Relaxed structures from a DFT study of cyclo[CCHCHCHCHCH] adsorbed on Mo/N-terminated β-Mo2N(001)

They can include metastable forms and reference structures, such as a clean host or a free molecule. Learned potentials proposed many of the starting structures, and made any amorphous part.

A slab (C6H5Mo72N36), relaxed in rev-vdW-DF2 with the first 72 atoms held:
119
Lattice="12.0037 0 0 -3.0009 9.0027 0 0 0 27.5" pbc="T T F"
Mo 1.511 1.5 6
Mo 7.512 1.5 6
Mo -1.49 4.501 6
Mo 4.511 4.501 6
Mo 1.51 7.502 6
Mo 7.512 7.502 6
N 0.01 0 6.094
N 6.012 0 6.094
N 3.011 3.001 6.094
N 9.013 3.001 6.094
N 0.01 6.002 6.094
N 6.012 6.002 6.094
Mo 4.511 1.5 6.189
Mo 10.513 1.5 6.189
Mo 1.511 4.501 6.189
Mo 7.512 4.501 6.189
Mo -1.49 7.502 6.189
Mo 4.511 7.502 6.189
Mo 3.011 0 7.997
Mo 9.013 0 7.997
Mo 0.01 3.001 7.997
Mo 6.012 3.001 7.997
Mo 3.011 6.002 7.997
Mo 9.013 6.002 7.997
N 1.511 1.5 8.091
N 7.512 1.5 8.091
N -1.49 4.501 8.091
N 4.511 4.501 8.091
N 1.51 7.502 8.091
N 7.512 7.502 8.091
Mo 0.01 0 8.185
Mo 6.012 0 8.185
Mo 3.011 3.001 8.185
Mo 9.013 3.001 8.185
Mo 0.01 6.002 8.185
Mo 6.012 6.002 8.185
Mo 4.511 1.5 9.993
Mo 10.513 1.5 9.993
Mo 1.511 4.501 9.993
Mo 7.512 4.501 9.993
Mo -1.49 7.502 9.993
Mo 4.511 7.502 9.993
N 3.011 0 10.088
N 9.013 0 10.088
N 0.01 3.001 10.088
N 6.012 3.001 10.088
N 3.011 6.002 10.088
N 9.013 6.002 10.088
Mo 1.511 1.5 10.182
Mo 7.512 1.5 10.182
Mo -1.49 4.501 10.182
Mo 4.511 4.501 10.182
Mo 1.51 7.502 10.182
Mo 7.512 7.502 10.182
Mo 0.01 0 11.99
Mo 6.012 0 11.99
Mo 3.011 3.001 11.99
Mo 9.013 3.001 11.99
Mo 0.01 6.002 11.99
Mo 6.012 6.002 11.99
N 4.511 1.5 12.084
N 10.513 1.5 12.084
N 1.511 4.501 12.084
N 7.512 4.501 12.084
N -1.49 7.502 12.084
N 4.511 7.502 12.084
Mo 3.011 0 12.178
Mo 9.013 0 12.178
Mo 0.01 3.001 12.178
Mo 6.012 3.001 12.178
Mo 3.011 6.002 12.178
Mo 9.013 6.002 12.178
N 3.021 2.983 14.045
N 0.004 6.016 14.025
N 6.012 5.998 14.049
N 0.004 0.008 14.065
N 9.015 3.003 14.058
Mo -1.483 4.528 14.129
Mo 4.501 4.488 14.125
N 3.024 8.985 14.061
Mo 1.538 1.512 14.187
Mo 7.527 1.484 14.163
Mo 1.506 4.501 14.229
Mo 1.486 7.488 14.156
Mo 7.499 7.516 14.163
Mo 4.502 1.482 14.257
Mo 10.479 1.48 14.257
Mo 7.512 4.5 14.256
Mo -1.474 7.524 14.273
Mo 4.55 7.523 14.254
Mo 3.009 0.008 16.005
Mo 6.016 2.991 15.97
Mo 0.025 3.06 15.995
Mo 2.989 5.944 16.049
Mo 6.074 6.021 16.044
Mo 8.99 6.013 15.972
Mo 6.011 9.002 15.979
Mo 0.02 0.001 16.053
Mo 6.013 0.026 16.05
Mo 8.95 2.974 16.054
Mo 2.933 3.092 16.132
Mo 0.077 5.898 16.139
N 4.605 4.492 16.227
N 10.409 4.508 16.232
N 1.507 1.502 16.334
N 1.503 7.527 16.272
N 7.507 1.471 16.361
N 7.519 7.542 16.354
C 2.219 4.41 17.692
C 0.764 4.468 17.799
H 0.207 3.461 17.95
C 2.954 5.452 18.358
H 4.023 5.313 18.537
C 0.104 5.562 18.479
H -0.945 5.45 18.763
C 2.278 6.45 19.145
C 0.91 6.513 19.19
H 2.88 7.163 19.713
H 0.408 7.285 19.778

A slab (C6H5Mo72N36), relaxed in rev-vdW-DF2 with the first 72 atoms held:
119
Lattice="12.0037 0 0 -3.0009 9.0027 0 0 0 27.5" pbc="T T F"
Mo 1.511 1.5 6
Mo 7.512 1.5 6
Mo -1.49 4.501 6
Mo 4.511 4.501 6
Mo 1.51 7.502 6
Mo 7.512 7.502 6
N 0.01 0 6.094
N 6.012 0 6.094
N 3.011 3.001 6.094
N 9.013 3.001 6.094
N 0.01 6.002 6.094
N 6.012 6.002 6.094
Mo 4.511 1.5 6.189
Mo 10.513 1.5 6.189
Mo 1.511 4.501 6.189
Mo 7.512 4.501 6.189
Mo -1.49 7.502 6.189
Mo 4.511 7.502 6.189
Mo 3.011 0 7.997
Mo 9.013 0 7.997
Mo 0.01 3.001 7.997
Mo 6.012 3.001 7.997
Mo 3.011 6.002 7.997
Mo 9.013 6.002 7.997
N 1.511 1.5 8.091
N 7.512 1.5 8.091
N -1.49 4.501 8.091
N 4.511 4.501 8.091
N 1.51 7.502 8.091
N 7.512 7.502 8.091
Mo 0.01 0 8.185
Mo 6.012 0 8.185
Mo 3.011 3.001 8.185
Mo 9.013 3.001 8.185
Mo 0.01 6.002 8.185
Mo 6.012 6.002 8.185
Mo 4.511 1.5 9.993
Mo 10.513 1.5 9.993
Mo 1.511 4.501 9.993
Mo 7.512 4.501 9.993
Mo -1.49 7.502 9.993
Mo 4.511 7.502 9.993
N 3.011 0 10.088
N 9.013 0 10.088
N 0.01 3.001 10.088
N 6.012 3.001 10.088
N 3.011 6.002 10.088
N 9.013 6.002 10.088
Mo 1.511 1.5 10.182
Mo 7.512 1.5 10.182
Mo -1.49 4.501 10.182
Mo 4.511 4.501 10.182
Mo 1.51 7.502 10.182
Mo 7.512 7.502 10.182
Mo 0.01 0 11.99
Mo 6.012 0 11.99
Mo 3.011 3.001 11.99
Mo 9.013 3.001 11.99
Mo 0.01 6.002 11.99
Mo 6.012 6.002 11.99
N 4.511 1.5 12.084
N 10.513 1.5 12.084
N 1.511 4.501 12.084
N 7.512 4.501 12.084
N -1.49 7.502 12.084
N 4.511 7.502 12.084
Mo 3.011 0 12.178
Mo 9.013 0 12.178
Mo 0.01 3.001 12.178
Mo 6.012 3.001 12.178
Mo 3.011 6.002 12.178
Mo 9.013 6.002 12.178
N 6.014 0.009 14.029
N 6.021 6.004 14.03
N 0.016 0.003 14.052
Mo 7.492 1.504 14.114
N 3.015 3.008 14.064
N 9.017 3.006 14.053
N 0.017 6.005 14.061
Mo 7.51 7.481 14.116
Mo 1.508 1.504 14.161
Mo 10.58 1.563 14.225
Mo -1.485 4.49 14.159
Mo 4.519 4.523 14.16
Mo 1.532 7.513 14.159
Mo 4.536 1.492 14.284
Mo 1.493 4.487 14.268
Mo 7.485 4.502 14.284
Mo -1.493 7.503 14.257
Mo 4.495 7.486 14.251
Mo 0.016 0.024 16.045
Mo 3.003 0.003 15.982
Mo 0.021 3.01 15.978
Mo 6.036 3.016 15.986
Mo 9.031 3.012 16.044
Mo 3.008 5.999 16.034
Mo 9.032 6.017 15.974
Mo 6.014 8.998 16.041
Mo 2.999 2.929 16.053
Mo -0.062 5.984 16.053
Mo 5.893 6.043 16.123
Mo 3.051 8.885 16.119
N 7.492 1.529 16.222
N 7.556 7.468 16.221
N 4.48 4.426 16.27
N 1.422 7.482 16.266
N 1.49 1.495 16.357
N 10.509 4.472 16.355
C 5.274 8.238 17.805
C 5.685 6.919 18.315
C 3.948 8.648 18.301
C 3.307 6.27 18.409
H 6.779 0.682 18.602
C 4.71 5.962 18.573
H 6.723 6.751 18.616
C 2.991 7.672 18.56
H 2.588 5.55 18.81
H 2.001 7.956 18.928
H 4.996 4.977 18.952
